Relaxed point defects in InAlB2O6 (R-3)

Each is one defect in a periodic cell, named by the atoms that it adds and removes. Nearby atoms may have rearranged, and its site needn't be the most stable one. Unless it was free, the lattice is the bulk crystal's, which may come from another functional.

One O vacancy (Al11B22In11O65, charge +2), loosely relaxed in r2SCAN:
109
Lattice="-2.3235 -1.3415 9.7582 -9.294 2.683 -4.8791 2.3235 -9.3904 -4.8791" pbc="T T T"
Al -7.17 -4.038 -7.511
O -3.14 -7.836 -6.181
O -5.566 -6.773 -6.166
B -2.34 -6.719 -6.209
B -6.938 -6.642 -6.22
O -7.482 -5.366 -6.222
O -7.864 -2.821 -6.249
In -6.946 -1.346 -4.877
In -4.562 -5.463 -4.761
O 0.697 -6.937 -3.67
B -0.075 -8.082 -3.587
O -1.432 -7.967 -3.559
O -6.016 -7.945 -3.551
O -8.488 -6.928 -3.574
O -6.374 -5.29 -3.588
O -1.756 -5.301 -3.556
B -6.96 -4.037 -3.581
O -8.325 -3.903 -3.582
O -3.694 -3.915 -3.561
O -6.145 -2.925 -3.639
O -4.073 -1.256 -3.556
O -8.713 -1.246 -3.57
O -6.022 0.116 -3.558
B -4.652 -8.081 -3.519
O -3.845 -6.973 -3.494
B -2.318 -4.048 -3.527
B -9.294 0.005 -3.534
O -8.507 1.139 -3.549
Al -6.977 -6.726 -2.441
Al -2.312 -6.728 -2.4
Al -4.647 -2.689 -2.443
Al -6.976 1.343 -2.441
O -7.949 -5.516 -1.353
O -7.594 -8.134 -1.309
O -2.9 -8.142 -1.28
O -5.459 -6.484 -1.288
O -0.748 -6.511 -1.329
O -3.277 -5.494 -1.3
B -4.649 -5.371 -1.316
B 0.04 -5.382 -1.348
O -5.237 -4.117 -1.306
O -0.538 -4.139 -1.319
O -7.774 -2.479 -1.318
O -3.123 -2.485 -1.316
O -5.619 -1.502 -1.271
O -0.957 -1.493 -1.315
B -2.328 -1.36 -1.335
B -6.99 -1.344 -1.327
O -7.557 -0.091 -1.313
O -2.904 -0.107 -1.309
O -10.069 1.633 -1.317
In -7.02 -4.096 -0.083
In 0.002 -8.062 0.01
In -4.644 -8.034 0.038
In -2.286 -4.026 -0.013
In -9.319 0.016 -0.023
In -4.652 -0.017 -0.028
In -0.033 -0.02 -0.007
O -1.744 -7.963 1.322
O -6.415 -7.936 1.326
B -2.318 -6.715 1.338
O -8.375 -6.56 1.34
O -3.696 -6.594 1.334
O -1.528 -5.588 1.303
O -8.702 -3.951 1.323
O -4.05 -3.973 1.314
B -9.282 -2.679 1.33
O -1.376 -2.551 1.33
O -8.487 -1.553 1.295
O -3.915 -1.584 1.327
O -6.396 0.058 1.316
O -1.777 0.087 1.311
B -7 -6.697 1.365
O -6.228 -5.551 1.378
B -4.589 -2.745 1.427
O -6.037 -2.737 1.677
Al -2.335 -9.391 2.448
Al -4.626 -5.411 2.443
Al -0.007 -5.365 2.422
Al -2.32 -1.329 2.457
Al -7.062 -1.173 2.484
B -6.458 -3.375 2.967
B -0.03 -8.062 3.516
B -2.327 -4.015 3.534
O -7.52 -2.731 3.467
O -0.815 -9.186 3.563
O -3.299 -8.176 3.566
O -5.246 -6.798 3.59
O -0.582 -6.802 3.552
O -3.121 -5.143 3.554
O -5.591 -4.196 3.555
O -0.959 -4.14 3.553
O -2.915 -2.766 3.568
O -10.074 -1.136 3.574
O -5.467 -1.114 3.613
O -7.955 -0.065 3.607
O -3.277 -0.13 3.575
B -9.333 0.02 3.573
B -4.649 -0.002 3.576
In -2.356 -6.673 4.833
In -4.611 -2.675 4.965
O -1.355 -5.256 6.185
O -3.844 -4.27 6.207
O -1.747 -2.599 6.195
B -6.972 -1.344 6.226
B -2.314 -1.343 6.229
O -3.685 -1.211 6.222
O -6.184 -0.219 6.214
Al -2.307 -4.039 7.322

One O vacancy (Al11B22In11O65, charge +1, atomic moments summing to 0.6 μB), loosely relaxed in r2SCAN:
109
Lattice="-2.3235 -1.3415 9.7582 -9.294 2.683 -4.8791 2.3235 -9.3904 -4.8791" pbc="T T T"
Al -7.121 -4.066 -7.449
O -3.124 -7.842 -6.214
O -5.615 -6.883 -6.219
B -6.965 -6.714 -6.241
B -2.325 -6.72 -6.221
O -7.526 -5.441 -6.226
O -7.868 -2.841 -6.223
In -4.694 -5.213 -4.951
In -6.936 -1.37 -4.868
B -0.06 -8.076 -3.573
B -4.655 -7.997 -3.572
O -6.031 -7.931 -3.557
O -1.421 -7.948 -3.57
O -8.5 -6.929 -3.566
O -3.877 -6.878 -3.587
O 0.728 -6.943 -3.632
O -8.354 -3.891 -3.567
O -6.168 -2.918 -3.569
O -8.718 -1.258 -3.568
O -6.021 0.112 -3.566
O -8.513 1.118 -3.577
O -6.421 -5.28 -3.488
O -1.732 -5.278 -3.549
B -6.985 -4.039 -3.517
B -2.312 -4.03 -3.506
O -3.667 -3.885 -3.487
O -4.074 -1.254 -3.549
B -9.303 -0.01 -3.547
Al -2.351 -6.704 -2.455
Al -6.977 -6.72 -2.44
Al -4.636 -2.697 -2.42
Al -6.985 1.331 -2.442
O -2.912 -8.128 -1.316
O -5.46 -6.489 -1.28
O -0.765 -6.509 -1.334
O -7.962 -5.529 -1.316
O -3.279 -5.5 -1.303
B -4.651 -5.376 -1.321
B 0.035 -5.393 -1.347
O -5.229 -4.119 -1.272
O -0.53 -4.14 -1.318
O -7.774 -2.498 -1.301
O -3.113 -2.479 -1.285
O -0.947 -1.489 -1.311
B -6.984 -1.367 -1.318
B -2.318 -1.359 -1.323
O -7.552 -0.12 -1.323
O -2.901 -0.111 -1.312
O -5.613 -1.514 -1.249
In -7.015 -4.111 -0.066
In 0.009 -8.063 0.003
In -4.64 -8.032 0.028
In -2.288 -4.042 -0.018
In -9.302 0.019 -0.02
In -4.658 0.006 -0.031
In -0.029 -0.018 0.004
O -1.738 -7.971 1.315
O -6.411 -7.948 1.319
B -2.309 -6.722 1.331
O -8.363 -6.57 1.341
O -3.682 -6.595 1.314
O -1.526 -5.591 1.308
O -8.685 -3.953 1.35
O -4.047 -3.971 1.315
B -9.267 -2.685 1.341
O -1.386 -2.567 1.318
O -8.475 -1.553 1.294
O -3.922 -1.581 1.326
O -6.398 0.12 1.3
O -1.786 0.077 1.307
B -6.988 -6.706 1.376
O -6.21 -5.561 1.374
B -4.591 -2.745 1.422
O -6.038 -2.733 1.667
Al -2.332 -9.396 2.449
Al -4.607 -5.42 2.442
Al -0.012 -5.368 2.434
Al -2.336 -1.344 2.45
Al -7.049 -1.143 2.468
B -6.451 -3.365 2.97
B -0.037 -8.068 3.535
O -5.184 -6.802 3.544
O -5.553 -4.164 3.548
B -2.323 -4.019 3.539
O -7.504 -2.712 3.474
O -0.818 -9.194 3.567
O -3.277 -8.2 3.573
O -0.59 -6.807 3.568
O -3.103 -5.152 3.555
O -0.955 -4.139 3.56
O -2.926 -2.776 3.565
O -10.063 -1.145 3.572
O -5.471 -1.099 3.598
O -0.825 -1.109 3.561
O -7.953 -0.059 3.603
O -3.288 -0.125 3.564
B -9.33 0.017 3.572
B -4.656 0.014 3.556
O -9.92 1.25 3.569
In -2.354 -6.689 4.852
In -4.613 -2.675 4.967
O -1.339 -5.258 6.195
O -3.82 -4.255 6.206
O -1.74 -2.599 6.198
B -6.972 -1.343 6.223
B -2.314 -1.347 6.23
O -3.686 -1.218 6.221
O -6.179 -0.22 6.202
Al -2.297 -4.038 7.323

One Al vacancy (Al10B22In11O66, charge -3), loosely relaxed in r2SCAN:
109
Lattice="-2.3235 -1.3415 9.7582 -9.294 2.683 -4.8791 2.3235 -9.3904 -4.8791" pbc="T T T"
Al -6.946 -4.027 -7.32
B -6.98 -6.708 -6.266
O -7.573 -5.468 -6.275
O -3.13 -7.839 -6.176
O -5.612 -6.826 -6.245
B -2.341 -6.71 -6.196
O -5.432 -3.806 -6.189
O -7.915 -2.823 -6.19
In -6.97 -1.341 -4.881
In -4.695 -5.44 -4.824
O -5.915 -7.971 -3.787
O -6.417 -5.175 -3.783
B -4.62 -8.09 -3.587
B 0.021 -8.047 -3.564
O -1.348 -7.918 -3.572
O 0.81 -6.918 -3.584
O -1.739 -5.277 -3.562
B -6.962 -3.993 -3.589
O -3.692 -3.889 -3.57
O -8.734 -1.244 -3.573
O -4.077 -1.235 -3.555
B -9.298 0.012 -3.55
O -6.023 0.139 -3.571
O -8.506 1.122 -3.571
O -3.806 -6.952 -3.534
B -2.33 -4.03 -3.537
O -8.353 -3.849 -3.548
O -6.196 -2.817 -3.528
Al -2.32 -6.717 -2.424
Al -9.295 -2.677 -2.432
Al -4.659 -2.682 -2.44
Al -6.991 1.343 -2.441
O -7.553 -0.097 -1.351
O -2.888 -8.146 -1.302
O -0.774 -6.509 -1.314
B -4.608 -5.365 -1.275
O -3.207 -5.442 -1.341
B 0.011 -5.382 -1.339
O -5.181 -4.089 -1.324
O -0.567 -4.132 -1.327
O -7.772 -2.46 -1.303
O -3.114 -2.456 -1.322
O -5.601 -1.459 -1.302
O -0.952 -1.477 -1.311
B -6.98 -1.339 -1.34
B -2.314 -1.336 -1.344
O -2.905 -0.09 -1.319
O -5.359 -6.424 -1.067
O -8.023 -5.444 -1.095
In -9.243 -7.976 -0.057
In -4.711 -8.049 -0.036
In 0.068 -8.048 0.033
In -6.94 -4.091 -0.036
In -2.311 -4.017 -0.007
In -4.633 -0.003 -0.004
In -9.322 0.065 0.034
O 0.715 -9.674 1.063
O -1.755 -7.953 1.299
B -2.33 -6.707 1.348
O -1.54 -5.571 1.308
O -8.708 -3.928 1.349
O -4.059 -3.948 1.322
B -9.282 -2.685 1.337
B -4.646 -2.704 1.332
O -6.014 -2.591 1.314
O -1.381 -2.557 1.296
O -8.49 -1.565 1.301
O -3.848 -1.58 1.297
O -6.303 0.053 1.347
O -1.738 0.092 1.254
O -6.365 -7.948 1.393
B -6.958 -6.707 1.384
O -8.326 -6.589 1.363
O -3.694 -6.59 1.374
O -6.181 -5.572 1.404
Al -2.324 -9.381 2.421
Al -6.966 -1.348 2.429
Al -2.319 -1.328 2.416
Al -4.649 -5.38 2.461
O -0.838 -9.146 3.531
O -0.665 -6.761 3.529
B -6.964 -4.037 3.547
B -2.322 -4.004 3.544
O -10.066 -1.207 3.526
O -0.786 -1.135 3.472
O -7.908 -0.175 3.546
O -3.273 -0.118 3.502
B -4.636 -0.002 3.529
O -3.296 -8.18 3.57
B -0.024 -8.009 3.585
O -5.229 -6.8 3.622
O -3.12 -5.128 3.58
O -5.586 -4.151 3.581
O -0.954 -4.118 3.563
O -7.528 -2.781 3.571
O -2.909 -2.76 3.555
O -5.427 -1.137 3.569
B -9.299 -0.031 3.586
O -9.844 1.15 3.78
In -2.334 -6.705 4.882
In -4.657 -2.691 4.884
O -1.367 -5.249 6.179
O -3.853 -4.251 6.199
O -1.786 -2.619 6.201
B -6.978 -1.326 6.216
O -3.76 -1.266 6.218
B -2.36 -1.343 6.152
O -6.193 -0.199 6.191
Al -2.308 -4.025 7.317

One Al vacancy (Al10B22In11O66, charge -2, atomic moments summing to 0.9 μB), loosely relaxed in r2SCAN:
109
Lattice="-2.3235 -1.3415 9.7582 -9.294 2.683 -4.8791 2.3235 -9.3904 -4.8791" pbc="T T T"
Al -6.953 -4.026 -7.322
B -6.977 -6.708 -6.252
O -7.566 -5.465 -6.26
O -3.124 -7.837 -6.18
O -5.608 -6.828 -6.231
B -2.33 -6.712 -6.203
O -5.435 -3.802 -6.193
O -7.918 -2.817 -6.193
In -4.663 -5.411 -4.86
In -6.969 -1.342 -4.88
O -6.387 -5.183 -3.759
O -5.942 -7.988 -3.75
B -4.627 -8.073 -3.578
B 0.01 -8.045 -3.558
O -1.361 -7.917 -3.571
O 0.803 -6.919 -3.58
O -1.742 -5.275 -3.564
B -6.965 -4.002 -3.582
O -8.349 -3.869 -3.556
O -3.692 -3.89 -3.57
O -8.728 -1.25 -3.572
O -4.073 -1.243 -3.556
O -6.021 0.132 -3.567
O -8.503 1.119 -3.567
O -3.827 -6.937 -3.543
B -2.327 -4.027 -3.539
O -6.191 -2.836 -3.531
B -9.296 0.005 -3.546
Al -2.325 -6.712 -2.429
Al -9.293 -2.682 -2.437
Al -4.655 -2.685 -2.438
Al -6.985 1.342 -2.439
O -2.893 -8.143 -1.306
O -0.781 -6.499 -1.322
B -4.619 -5.361 -1.285
O -3.223 -5.45 -1.34
B 0.007 -5.373 -1.343
O -5.197 -4.096 -1.318
O -0.571 -4.124 -1.327
O -7.769 -2.463 -1.305
O -3.115 -2.461 -1.319
O -5.599 -1.463 -1.304
O -0.952 -1.476 -1.312
B -6.976 -1.342 -1.339
B -2.316 -1.34 -1.342
O -7.55 -0.097 -1.343
O -2.902 -0.092 -1.318
O -5.357 -6.447 -1.098
O -7.999 -5.425 -1.131
In -4.681 -8.061 -0.007
In -9.274 -8.004 -0.023
In 0.036 -8.038 0.005
In -6.939 -4.056 -0.005
In -2.312 -4.021 -0.004
In -9.321 0.032 0.004
In -4.635 -0.005 -0.003
O 0.711 -9.649 1.095
O -1.752 -7.955 1.303
B -2.327 -6.708 1.345
O -1.534 -5.577 1.308
O -8.712 -3.928 1.342
O -4.061 -3.943 1.32
B -9.286 -2.683 1.337
B -4.643 -2.696 1.337
O -6.012 -2.577 1.321
O -1.378 -2.56 1.303
O -8.493 -1.562 1.303
O -3.848 -1.572 1.302
O -6.327 0.066 1.343
O -1.748 0.092 1.271
O -6.371 -7.951 1.38
B -6.961 -6.708 1.371
O -8.33 -6.588 1.35
O -3.692 -6.588 1.361
O -6.181 -5.575 1.386
Al -2.32 -9.386 2.426
Al -6.969 -1.344 2.435
Al -2.32 -1.332 2.423
Al -4.647 -5.376 2.453
O -0.818 -9.161 3.541
O -0.643 -6.773 3.533
B -6.965 -4.03 3.544
B -2.324 -4.012 3.54
O -10.07 -1.187 3.529
O -0.787 -1.134 3.491
O -3.275 -0.12 3.515
B -4.641 -0.001 3.531
O -3.284 -8.182 3.569
B -0.019 -8.024 3.575
O -5.219 -6.8 3.605
O -3.12 -5.135 3.575
O -5.59 -4.149 3.574
O -0.955 -4.13 3.556
O -7.533 -2.776 3.57
O -2.907 -2.765 3.556
O -5.433 -1.132 3.568
O -7.911 -0.156 3.553
B -9.295 -0.023 3.58
O -9.869 1.161 3.758
In -2.333 -6.704 4.879
In -4.655 -2.688 4.881
O -1.368 -5.245 6.181
O -3.851 -4.247 6.196
O -1.77 -2.611 6.195
B -6.975 -1.335 6.22
O -3.745 -1.258 6.216
B -2.349 -1.346 6.161
O -6.187 -0.209 6.198
Al -2.312 -4.022 7.315

One B vacancy (Al11B21In11O66, charge -3), loosely relaxed in r2SCAN:
109
Lattice="-2.3235 -1.3415 9.7582 -9.294 2.683 -4.8791 2.3235 -9.3904 -4.8791" pbc="T T T"
In -6.978 -6.71 -9.663
Al -6.973 -3.985 -7.269
O -2.99 -7.899 -6.257
O -5.361 -3.723 -6.274
O -7.943 -2.674 -6.256
B -2.297 -6.712 -6.226
O -5.438 -7.205 -5.974
O -7.316 -5.137 -5.992
In -5.049 -5.484 -5.058
In -6.965 -1.347 -4.889
O 0.552 -9.287 -3.554
O -1.376 -7.897 -3.592
O 0.803 -6.918 -3.566
O -1.752 -5.26 -3.583
B -2.377 -4.03 -3.589
O -3.738 -3.923 -3.608
O -6.199 -2.909 -3.593
O -8.733 -1.27 -3.587
O -4.06 -1.261 -3.581
O -5.999 0.12 -3.582
B -4.63 -7.993 -3.52
B -0.006 -8.033 -3.539
O -3.855 -6.877 -3.541
B -7.021 -4.031 -3.512
O -8.375 -3.917 -3.537
B -9.299 -0.014 -3.537
O -8.498 1.097 -3.542
O -6.003 -7.911 -3.399
O -8.5 -6.938 -3.404
O -6.412 -5.263 -3.401
Al -2.331 -6.676 -2.457
Al -4.638 -2.725 -2.482
Al -6.954 1.319 -2.381
Al -6.977 -6.708 -2.346
O -0.78 -6.489 -1.355
B -0.023 -5.35 -1.357
B -6.948 -1.441 -1.362
B -2.316 -1.343 -1.35
O -7.515 -0.216 -1.399
O -2.974 -8.101 -1.334
O -3.272 -5.471 -1.314
B -4.642 -5.359 -1.322
O -5.215 -4.111 -1.299
O -0.627 -4.097 -1.335
O -7.744 -2.556 -1.328
O -3.107 -2.471 -1.337
O -5.571 -1.531 -1.328
O -0.947 -1.459 -1.308
O -2.896 -0.096 -1.341
O -7.558 -8.143 -1.222
O -5.445 -6.472 -1.237
O -7.942 -5.507 -1.231
In 0.29 -8.314 -0.172
In -9.195 0.394 -0.176
In -4.664 -8.057 0.019
In -6.971 -4.052 0.031
In -2.321 -4.027 0.006
In -4.645 -0.014 -0.011
O -6.394 -7.974 1.338
O -1.692 -7.988 1.274
B -2.273 -6.753 1.294
O -8.321 -6.569 1.35
O -3.659 -6.612 1.298
O -6.146 -5.605 1.326
O -1.526 -5.594 1.297
O -4.085 -3.953 1.286
O -8.725 -3.881 1.296
B -4.651 -2.697 1.325
B -9.294 -2.611 1.29
O -6.023 -2.554 1.305
O -1.375 -2.552 1.303
O -3.856 -1.576 1.29
O -8.508 -1.492 1.27
O -6.391 0.124 1.28
B -6.961 -6.72 1.368
Al -2.289 -9.375 2.415
Al -0.014 -5.388 2.432
Al -7.01 -1.303 2.398
Al -4.623 -5.403 2.458
Al -2.332 -1.347 2.489
O -3.235 -8.151 3.548
O -5.234 -6.829 3.54
O -5.541 -4.102 3.537
O -0.946 -4.131 3.524
B -6.905 -3.964 3.515
B -2.31 -4.044 3.523
O -2.989 -2.848 3.493
O -5.498 -1.096 3.542
O -3.383 -0.086 3.479
B -4.727 0.044 3.51
O -0.804 -9.188 3.601
B -0.015 -8.061 3.569
O -0.595 -6.815 3.567
O -3.093 -5.193 3.554
O -7.515 -2.726 3.555
O -10.097 -1.129 3.571
O -7.942 -0.123 3.579
B -9.313 -0.001 3.565
O -1.173 -1.08 3.768
In -2.319 -6.701 4.897
In -4.626 -2.647 4.859
O -1.38 -5.21 6.161
O -3.889 -4.239 6.169
O -1.729 -2.605 6.23
B -6.956 -1.351 6.202
O -3.675 -1.226 6.179
O -6.148 -0.235 6.165
B -2.294 -1.371 6.254
Al -2.327 -4.019 7.292

One B vacancy (Al11B21In11O66, charge -2, atomic moments summing to 0.9 μB), loosely relaxed in r2SCAN:
109
Lattice="-2.3235 -1.3415 9.7582 -9.294 2.683 -4.8791 2.3235 -9.3904 -4.8791" pbc="T T T"
In -6.966 -6.703 -9.696
Al -7.01 -4.053 -7.268
O -3.013 -7.876 -6.236
B -2.288 -6.71 -6.228
O -5.428 -3.78 -6.209
O -7.945 -2.721 -6.216
O -7.575 -5.291 -6.138
O -5.461 -7.081 -6.038
In -4.856 -5.483 -4.982
In -6.973 -1.337 -4.88
O -1.378 -7.91 -3.567
O 0.789 -6.91 -3.604
O -1.752 -5.264 -3.578
B -2.364 -4.03 -3.58
O -3.73 -3.928 -3.601
O -6.187 -2.893 -3.572
O -8.731 -1.259 -3.566
O -4.063 -1.255 -3.577
O -6.006 0.125 -3.57
O -8.501 1.105 -3.562
B -4.631 -8.023 -3.512
B -0.005 -8.031 -3.546
O -8.499 -6.929 -3.488
O -3.847 -6.906 -3.531
O -6.403 -5.259 -3.471
B -6.991 -4.019 -3.514
O -8.354 -3.892 -3.53
B -9.303 -0.004 -3.542
O -6.002 -7.924 -3.441
Al -4.638 -2.71 -2.468
Al -6.979 -6.702 -2.399
Al -2.327 -6.686 -2.445
Al -6.978 1.345 -2.387
B -2.314 -1.339 -1.357
O -7.513 -0.176 -1.358
O -7.553 -8.14 -1.267
O -2.933 -8.127 -1.32
O -5.449 -6.478 -1.266
O -0.816 -6.452 -1.33
O -7.934 -5.501 -1.271
O -3.282 -5.479 -1.311
B -4.652 -5.36 -1.325
B -0.023 -5.335 -1.348
O -5.222 -4.11 -1.299
O -0.609 -4.081 -1.332
O -7.743 -2.524 -1.313
O -3.103 -2.469 -1.339
O -5.569 -1.511 -1.319
B -6.942 -1.408 -1.348
O -0.944 -1.449 -1.329
O -2.898 -0.094 -1.34
In 0.125 -8.116 -0.07
In -9.199 0.189 -0.059
In -4.656 -8.052 0.009
In -6.982 -4.052 0.029
In -2.323 -4.03 -0.005
In -4.645 -0.001 -0.012
O -6.389 -7.964 1.32
O -1.703 -7.966 1.276
B -2.291 -6.724 1.313
O -8.33 -6.574 1.335
O -3.668 -6.595 1.308
O -6.161 -5.593 1.337
O -1.526 -5.58 1.314
O -8.727 -3.911 1.319
O -4.074 -3.938 1.311
B -9.298 -2.653 1.318
B -4.652 -2.688 1.331
O -6.023 -2.558 1.313
O -1.381 -2.554 1.28
O -3.857 -1.565 1.294
O -8.506 -1.525 1.288
O -6.39 0.101 1.297
O -1.77 0.102 1.288
B -6.968 -6.717 1.365
Al -2.297 -9.385 2.42
Al -0.001 -5.373 2.446
Al -6.993 -1.329 2.423
Al -2.321 -1.31 2.421
Al -4.633 -5.384 2.455
O -3.231 -8.153 3.541
B -6.957 -4.012 3.539
B -2.294 -4.018 3.536
O -2.911 -2.783 3.536
O -5.467 -1.117 3.546
O -3.324 -0.115 3.521
B -4.679 0.016 3.524
O -0.794 -9.186 3.571
B -0.009 -8.056 3.554
O -5.207 -6.815 3.555
O -0.588 -6.807 3.563
O -3.099 -5.145 3.558
O -5.584 -4.135 3.551
O -0.931 -4.139 3.559
O -7.538 -2.76 3.56
O -0.991 -1.199 3.645
O -10.092 -1.123 3.558
O -7.932 -0.131 3.576
B -9.303 0.002 3.553
In -2.323 -6.692 4.884
In -4.64 -2.665 4.858
O -1.379 -5.222 6.178
O -3.883 -4.239 6.167
O -1.729 -2.597 6.194
B -2.302 -1.353 6.228
B -6.962 -1.344 6.209
O -3.681 -1.224 6.177
O -6.153 -0.227 6.17
Al -2.327 -4.013 7.295

One In vacancy (Al11B22In10O66, charge -3), loosely relaxed in r2SCAN:
109
Lattice="-2.3235 -1.3415 9.7582 -9.294 2.683 -4.8791 2.3235 -9.3904 -4.8791" pbc="T T T"
Al -6.966 -4.055 -7.337
O -3.127 -7.826 -6.193
O -5.603 -6.843 -6.167
B -6.974 -6.707 -6.243
B -2.34 -6.7 -6.226
O -7.538 -5.451 -6.156
O -7.916 -2.818 -6.191
O -5.436 -3.782 -6.129
In -4.672 -5.376 -4.879
In -6.997 -1.309 -4.87
B -4.627 -8.052 -3.555
O -5.986 -7.915 -3.604
O -1.382 -7.89 -3.596
O -8.484 -6.932 -3.585
O -3.841 -6.918 -3.568
O -1.745 -5.284 -3.579
B -2.325 -4.037 -3.572
O -8.342 -3.907 -3.563
O -3.7 -3.913 -3.565
O -8.738 -1.286 -3.588
O -4.052 -1.263 -3.569
B 0.02 -8.08 -3.535
O 0.784 -6.912 -3.549
O -6.391 -5.271 -3.543
B -6.97 -4.024 -3.529
O -6.18 -2.894 -3.547
B -9.269 0.026 -3.53
O -5.994 0.108 -3.54
O 0.517 -9.298 -3.446
O -8.46 1.062 -3.438
Al -2.313 -6.715 -2.451
Al -7.001 1.347 -2.459
Al -6.992 -6.733 -2.407
Al -9.292 -2.684 -2.442
Al -4.638 -2.686 -2.425
O -0.98 -1.525 -1.454
B -2.281 -1.344 -1.359
O -2.923 -8.141 -1.325
O -5.416 -6.483 -1.325
O -0.789 -6.509 -1.319
O -7.923 -5.482 -1.327
O -3.256 -5.479 -1.319
B -4.629 -5.36 -1.336
B 0.009 -5.385 -1.348
O -5.221 -4.117 -1.311
O -0.574 -4.142 -1.346
O -7.751 -2.477 -1.308
O -3.147 -2.463 -1.296
O -5.586 -1.472 -1.305
B -6.957 -1.352 -1.307
O -7.524 -0.108 -1.255
O -2.909 -0.097 -1.341
In -4.693 -8.056 -0.001
In 0.001 -8.073 0.002
In -6.997 -4.072 0.008
In -2.293 -3.978 -0.013
In -9.292 0.023 -0.005
In -4.596 0.007 -0.002
O -6.382 -7.953 1.337
O -1.767 -7.942 1.251
B -2.333 -6.699 1.304
O -3.704 -6.578 1.301
O -6.143 -5.586 1.294
O -1.54 -5.573 1.304
O -8.716 -3.908 1.342
O -4.07 -3.933 1.308
B -9.3 -2.665 1.345
B -4.662 -2.691 1.333
O -6.035 -2.572 1.316
O -1.368 -2.569 1.323
O -3.875 -1.568 1.321
O -8.501 -1.541 1.315
O -6.367 0.09 1.321
B -7.009 -6.706 1.356
O -8.311 -6.524 1.451
Al -4.652 -5.365 2.423
Al -6.976 -1.334 2.447
Al -2.298 -1.317 2.404
Al -2.289 -9.397 2.455
O -0.83 -9.112 3.434
O -9.808 1.247 3.443
O -3.297 -8.158 3.537
B -0.021 -8.076 3.526
O -3.109 -5.156 3.543
B -2.319 -4.026 3.526
O -2.899 -2.779 3.54
O -10.075 -1.138 3.546
B -9.311 0.029 3.531
O -5.238 -6.787 3.565
O -0.552 -6.764 3.585
O -5.591 -4.137 3.561
O -0.948 -4.143 3.56
B -6.966 -4.013 3.568
O -7.546 -2.766 3.575
O -5.449 -1.132 3.565
O -0.806 -1.118 3.582
O -7.909 -0.16 3.592
O -3.304 -0.136 3.6
B -4.663 0.001 3.552
In -2.295 -6.741 4.867
In -4.617 -2.674 4.877
O -3.854 -4.268 6.125
O -1.374 -5.231 6.188
O -1.751 -2.599 6.152
B -6.95 -1.35 6.222
B -2.316 -1.344 6.24
O -3.687 -1.207 6.164
O -6.164 -0.223 6.189
Al -2.325 -3.994 7.333

One In vacancy (Al11B22In10O66, charge -2, atomic moments summing to 0.9 μB), loosely relaxed in r2SCAN:
109
Lattice="-2.3235 -1.3415 9.7582 -9.294 2.683 -4.8791 2.3235 -9.3904 -4.8791" pbc="T T T"
Al -6.967 -4.045 -7.323
O -3.123 -7.827 -6.194
O -5.602 -6.836 -6.177
B -6.973 -6.706 -6.237
B -2.334 -6.701 -6.225
O -7.544 -5.454 -6.167
O -7.92 -2.813 -6.192
O -5.44 -3.786 -6.139
In -4.666 -5.372 -4.879
In -6.99 -1.317 -4.874
B -4.63 -8.05 -3.554
O -5.991 -7.914 -3.602
O -1.372 -7.897 -3.597
O -8.491 -6.929 -3.579
O -3.84 -6.92 -3.569
O 0.795 -6.913 -3.553
O -6.393 -5.271 -3.551
O -1.744 -5.285 -3.577
B -2.322 -4.036 -3.566
O -8.344 -3.905 -3.563
O -3.696 -3.911 -3.563
O -6.182 -2.893 -3.551
O -8.739 -1.275 -3.592
O -4.057 -1.26 -3.565
O 0.517 -9.297 -3.458
B 0.024 -8.064 -3.539
B -6.971 -4.023 -3.533
B -9.286 0.022 -3.536
O -6.003 0.11 -3.542
O -8.465 1.062 -3.451
Al -6.984 -6.725 -2.424
Al -2.317 -6.714 -2.447
Al -9.292 -2.684 -2.441
Al -4.641 -2.687 -2.432
Al -6.992 1.347 -2.447
O -0.984 -1.525 -1.439
B -2.296 -1.333 -1.351
O -2.917 -8.142 -1.325
O -5.42 -6.487 -1.327
O -0.791 -6.504 -1.321
O -7.916 -5.488 -1.324
O -3.26 -5.481 -1.319
B -4.632 -5.362 -1.339
B 0.005 -5.378 -1.347
O -5.22 -4.117 -1.314
O -0.579 -4.134 -1.343
O -7.754 -2.475 -1.312
O -3.14 -2.459 -1.292
O -5.587 -1.473 -1.307
B -6.958 -1.35 -1.315
O -7.525 -0.105 -1.265
O -2.907 -0.089 -1.334
In -4.681 -8.053 -0.005
In 0 -8.066 0.001
In -6.987 -4.059 0.004
In -2.304 -3.991 -0.008
In -9.29 0.016 -0.003
In -4.612 0.002 -0.001
O -6.385 -7.959 1.33
O -1.767 -7.946 1.261
B -6.995 -6.714 1.348
B -2.333 -6.701 1.311
O -3.705 -6.578 1.304
O -6.149 -5.59 1.289
O -1.537 -5.576 1.309
O -8.71 -3.915 1.339
O -4.069 -3.932 1.311
B -9.294 -2.671 1.344
B -4.657 -2.687 1.335
O -6.03 -2.568 1.315
O -1.376 -2.563 1.321
O -3.869 -1.563 1.323
O -8.499 -1.545 1.318
O -6.373 0.091 1.322
O -8.306 -6.52 1.436
Al -2.3 -9.397 2.442
Al -4.65 -5.363 2.428
Al -6.972 -1.337 2.444
Al -2.306 -1.328 2.424
O -0.827 -9.115 3.448
O -3.288 -8.16 3.539
B -0.006 -8.073 3.532
O -3.109 -5.158 3.548
B -2.32 -4.029 3.53
O -2.898 -2.781 3.548
O -10.083 -1.135 3.549
B -9.31 0.017 3.535
O -9.799 1.248 3.453
O -5.235 -6.79 3.562
O -0.553 -6.776 3.588
O -5.594 -4.14 3.56
O -0.947 -4.147 3.56
B -6.968 -4.014 3.563
O -7.547 -2.766 3.574
O -5.448 -1.131 3.566
O -0.801 -1.121 3.578
O -7.915 -0.157 3.593
O -3.298 -0.136 3.598
B -4.659 -0.001 3.55
In -2.3 -6.732 4.871
In -4.626 -2.678 4.877
O -3.851 -4.265 6.136
O -1.369 -5.236 6.188
O -1.747 -2.596 6.163
B -6.958 -1.348 6.221
B -2.318 -1.343 6.234
O -3.69 -1.214 6.172
O -6.169 -0.222 6.19
Al -2.321 -4.004 7.319
